Relaxed structures from a DFT study of these cases:
- solid Mo(C6H9N2O)2O2 (C6H9N2O has SMILES CC(C)([O-])n1cccn1); molecular crystal, 2 formula units per primitive cell
- gaseous Mo(C6H9N2O)2O2 (C6H9N2O has SMILES CC(C)([O-])n1cccn1); 2 formula units per primitive cell

They can include metastable forms, forms that only their symmetry keeps from distorting, and reference structures, such as a clean host or a free molecule. Many lattices were held, and may come from another functional.

The crystal (Mo(C6H9N2O)2O2), relaxed in rev-vdW-DF2 with the lattice free:
{"group": "Cc", "cell": {"a": 14.203, "b": 7.528, "c": 14.274, "beta": 99.72}, "sites": [["C", "4a", 0.0382, 0.2162, 0.4684], ["C", "4a", 0.0557, 0.2762, 0.5717], ["C", "4a", 0.1616, 0.3096, 0.6094], ["C", "4a", 0.1765, 0.1866, 0.1263], ["C", "4a", 0.1964, 0.2283, 0.0365], ["C", "4a", 0.2309, 0.049, 0.3284], ["C", "4a", 0.2491, 0.3842, 0.339], ["C", "4a", 0.2792, 0.212, 0.2951], ["C", "4a", 0.2904, 0.2926, 0.0528], ["C", "4a", 0.4286, 0.1237, 0.6618], ["C", "4a", 0.4301, 0.203, 0.573], ["C", "4a", 0.4767, 0.0816, 0.523], ["H", "4a", 0.0664, 0.3134, 0.4226], ["H", "4a", 0.075, 0.0891, 0.4632], ["H", "4a", 0.1127, 0.1314, 0.1481], ["H", "4a", 0.1491, 0.2169, 0.9684], ["H", "4a", 0.1526, 0.0613, 0.3138], ["H", "4a", 0.1713, 0.3473, 0.685], ["H", "4a", 0.1724, 0.4108, 0.3157], ["H", "4a", 0.1891, 0.4168, 0.5692], ["H", "4a", 0.2021, 0.1872, 0.6021], ["H", "4a", 0.2519, 0.0715, 0.7935], ["H", "4a", 0.2539, 0.0359, 0.4057], ["H", "4a", 0.2632, 0.3715, 0.4169], ["H", "4a", 0.2904, 0.4968, 0.3179], ["H", "4a", 0.3347, 0.3383, 0.0025], ["H", "4a", 0.3997, 0.1739, 0.7224], ["H", "4a", 0.4032, 0.3332, 0.5491], ["H", "4a", 0.4618, 0.3029, 0.9414], ["H", "4a", 0.4941, 0.0877, 0.4518], ["Mo", "4a", 0.472, 0.304, 0.2479], ["N", "4a", 0.0004, 0.4411, 0.5813], ["N", "4a", 0.2559, 0.2258, 0.1896], ["N", "4a", 0.3256, 0.292, 0.1463], ["N", "4a", 0.4718, 0.0353, 0.166], ["O", "4a", 0.0202, 0.148, 0.6292], ["O", "4a", 0.0707, 0.2698, 0.8262], ["O", "4a", 0.3792, 0.1911, 0.316], ["O", "4a", 0.4574, 0.4742, 0.772]]}

A free molecule (12 C, 18 H, 1 Mo, 4 N and 4 O atoms), relaxed in rev-vdW-DF2:
39
pbc="F F F"
H 2.453 2.971 2.062
H 1.041 -3.688 2.101
H -0.105 2.866 3.094
H 2.538 -3.365 -0.196
H 2.219 1.661 -0.373
H -1.054 -1.9 1.761
H -3.504 0.854 2.546
H -2.327 1.922 3.353
H -1.874 0.236 2.946
H -2.476 3.666 1.423
H -2.309 3.084 -0.266
H -3.75 2.639 0.695
H 3.362 -2.135 -2.12
H 2.979 -0.746 -3.171
H 3.164 -0.501 -1.409
H -0.339 -2.541 -2.889
H 0.936 -2.062 -4.047
H 1.231 -3.411 -2.907
O -2.153 -0.963 -2.019
O -1.39 1.689 -2.203
O -2.152 0.508 0.321
O 0.63 -0.196 -2.135
C 1.57 2.525 1.617
C 0.85 -3.021 1.267
C 0.291 2.481 2.16
C 1.623 -2.874 0.12
C 1.466 1.86 0.384
C -0.213 -2.117 1.109
N -0.49 1.816 1.276
N 1.025 -1.925 -0.64
N 0.209 1.442 0.191
N -0.095 -1.466 -0.055
C -2.44 1.117 2.612
C -2.667 2.825 0.74
C 2.8 -1.191 -2.183
C 0.746 -2.431 -3.029
C -1.967 1.554 1.228
C 1.298 -1.417 -2.024
Mo -1.126 0.231 -1.341
